Relaxed structures: I41/amd Sn(100) on Cmcm ZrGe2(001)

6 cells of Sn(100) on 4 of ZrGe2(001), with [001] along [310]; the film is strained by +4.5% and −1.1% in the plane and −1.4% along its normal. The learned potential PET-MAD placed the film on the substrate, for up to three pairs of terminations. DFT then relaxed up to 6 Å on each side of the interface, with the rest of the substrate held and the rest of the film rigid, and the same atoms of each slab alone.

The interface (Ge56Sn48Zr28), relaxed in r2SCAN+rVV10:
132
Lattice="5.715 7.5654 0 -9.525 7.5654 0 0 0 35.84" pbc="T T F"
Ge -7.614 7.036 6.759
Ge -3.804 7.036 6.759
Ge 0.006 7.036 6.759
Ge 3.816 7.036 6.759
Ge -1.898 3.733 6.912
Ge 1.912 3.733 6.912
Ge -3.803 11.298 6.912
Ge 0.007 11.298 6.912
Zr 0.001 1.551 7.035
Zr -5.714 9.117 7.035
Zr -1.904 9.117 7.035
Zr 1.906 9.117 7.035
Ge -3.805 3.799 8.683
Ge 0.004 3.799 8.683
Zr -5.713 5.997 8.708
Zr -1.903 5.997 8.708
Zr 1.907 5.997 8.708
Ge -5.71 11.365 8.683
Ge -1.9 11.365 8.683
Zr -3.808 13.562 8.708
Ge -7.62 8.424 8.854
Ge -3.81 8.424 8.854
Ge 0 8.424 8.854
Ge 3.81 8.424 8.854
Zr -0.001 1.632 10.713
Ge -1.902 3.803 10.662
Ge 1.908 3.803 10.662
Ge -7.619 6.661 10.668
Ge -3.809 6.661 10.668
Ge 0.001 6.661 10.668
Ge 3.811 6.661 10.668
Zr -5.715 9.197 10.713
Zr -1.905 9.197 10.713
Zr 1.905 9.197 10.713
Ge -3.807 11.368 10.662
Ge 0.003 11.368 10.662
Ge -3.81 3.788 12.551
Ge 0 3.788 12.551
Zr -5.715 5.966 12.551
Zr -1.905 5.966 12.551
Zr 1.905 5.966 12.551
Ge -7.62 8.439 12.551
Ge -3.81 8.439 12.551
Ge 0 8.439 12.551
Ge 3.81 8.439 12.551
Ge -5.715 11.353 12.551
Ge -1.905 11.353 12.551
Zr -3.81 13.532 12.551
Zr 0.004 1.613 14.411
Ge 1.915 3.777 14.439
Ge 3.811 6.687 14.44
Zr -5.712 9.17 14.415
Zr -1.897 9.177 14.41
Zr 1.903 9.18 14.409
Ge -3.808 11.344 14.446
Ge -0.002 11.36 14.446
Ge -1.897 3.799 14.454
Ge -7.621 6.69 14.451
Ge -3.803 6.696 14.464
Ge -0.007 6.691 14.455
Ge -3.816 3.816 16.332
Ge -7.617 8.462 16.281
Ge -3.803 8.5 16.284
Ge -0.009 8.473 16.282
Ge 3.81 8.467 16.251
Ge 0.014 3.797 16.35
Zr -5.725 5.985 16.368
Zr -1.902 5.984 16.397
Zr 1.899 5.963 16.354
Ge -5.73 11.362 16.359
Ge -1.91 11.374 16.352
Zr -3.814 13.535 16.354
Zr -0.007 1.521 18.116
Zr -5.726 9.132 18.143
Zr -1.9 9.137 18.149
Zr 1.923 9.132 18.102
Ge -1.877 3.685 18.156
Ge 1.918 3.718 18.219
Ge 3.799 6.826 18.201
Ge -3.804 11.287 18.203
Ge 0.01 11.284 18.175
Ge -7.657 6.832 18.298
Ge -3.866 6.881 18.282
Ge 0.105 6.85 18.295
Sn -1.834 5.983 20.13
Sn -5.653 5.842 20.336
Sn 0.148 8.628 20.539
Sn -3.837 13.29 20.47
Sn -3.618 3.473 20.551
Sn 3.47 7.951 20.639
Sn -7.66 8.43 20.613
Sn -3.739 8.635 20.581
Sn -1.816 11.012 20.637
Sn -0.46 2.98 20.734
Sn 1.543 5.409 20.705
Sn -5.793 10.899 20.706
Sn -8.423 7.125 23.344
Sn -4.191 7.691 23.368
Sn 0.068 8.223 23.442
Sn -1.383 1.305 23.538
Sn -3.763 3.221 23.516
Sn 0.508 3.832 23.464
Sn -6.07 5.212 23.54
Sn -1.809 5.779 23.533
Sn -6.542 9.641 23.537
Sn -4.619 12.162 23.488
Sn 2.43 6.324 23.579
Sn -2.311 10.191 23.554
Sn -0.342 2.685 26.331
Sn -2.875 4.378 26.334
Sn 1.563 5.207 26.331
Sn -5.104 6.468 26.331
Sn -0.97 6.9 26.334
Sn 3.468 7.728 26.331
Sn -7.638 8.161 26.334
Sn -3.199 8.989 26.331
Sn 0.935 9.422 26.334
Sn -5.733 10.683 26.334
Sn -1.294 11.511 26.331
Sn -3.828 13.204 26.334
Sn -1.367 1.328 29.048
Sn 0.538 3.85 29.048
Sn -6.129 5.111 29.048
Sn 2.443 6.372 29.048
Sn -4.224 7.633 29.048
Sn -2.319 10.154 29.048
Sn -3.746 3.228 29.052
Sn -1.841 5.75 29.052
Sn -8.508 7.01 29.052
Sn 0.064 8.271 29.052
Sn -6.603 9.532 29.052
Sn -4.698 12.054 29.052

The strained slab of I41/amd Sn(100) alone (Sn48), relaxed in r2SCAN+rVV10:
48
Lattice="5.715 7.5654 0 -9.525 7.5654 0 0 0 21.6" pbc="T T F"
Sn -0.49 2.596 6.609
Sn -2.872 4.488 6.616
Sn 1.414 5.116 6.612
Sn -5.253 6.38 6.609
Sn -0.965 7.008 6.618
Sn 3.318 7.638 6.617
Sn -7.632 8.27 6.614
Sn -3.346 8.9 6.61
Sn 0.939 9.531 6.616
Sn -5.726 10.793 6.615
Sn -1.441 11.423 6.607
Sn -3.821 13.314 6.613
Sn -1.473 1.29 9.318
Sn -3.794 3.262 9.325
Sn 0.434 3.813 9.318
Sn -6.236 5.074 9.319
Sn -1.887 5.784 9.324
Sn 2.338 6.332 9.325
Sn -8.555 7.046 9.324
Sn -4.329 7.596 9.32
Sn 0.019 8.305 9.326
Sn -6.65 9.567 9.325
Sn -2.424 10.117 9.321
Sn -4.744 12.088 9.324
Sn -0.419 2.686 12.271
Sn -2.953 4.38 12.274
Sn 1.486 5.208 12.271
Sn -5.182 6.469 12.271
Sn -1.048 6.902 12.274
Sn 3.391 7.73 12.271
Sn -7.716 8.162 12.274
Sn -3.277 8.991 12.271
Sn 0.857 9.423 12.274
Sn -5.811 10.684 12.274
Sn -1.372 11.513 12.271
Sn -3.905 13.206 12.274
Sn -1.444 1.33 14.988
Sn -3.823 3.229 14.992
Sn 0.461 3.852 14.988
Sn -6.207 5.112 14.988
Sn -1.918 5.751 14.992
Sn 2.366 6.373 14.988
Sn -8.586 7.012 14.992
Sn -4.302 7.634 14.988
Sn -0.013 8.273 14.992
Sn -6.681 9.534 14.992
Sn -2.397 10.156 14.988
Sn -4.776 12.056 14.992
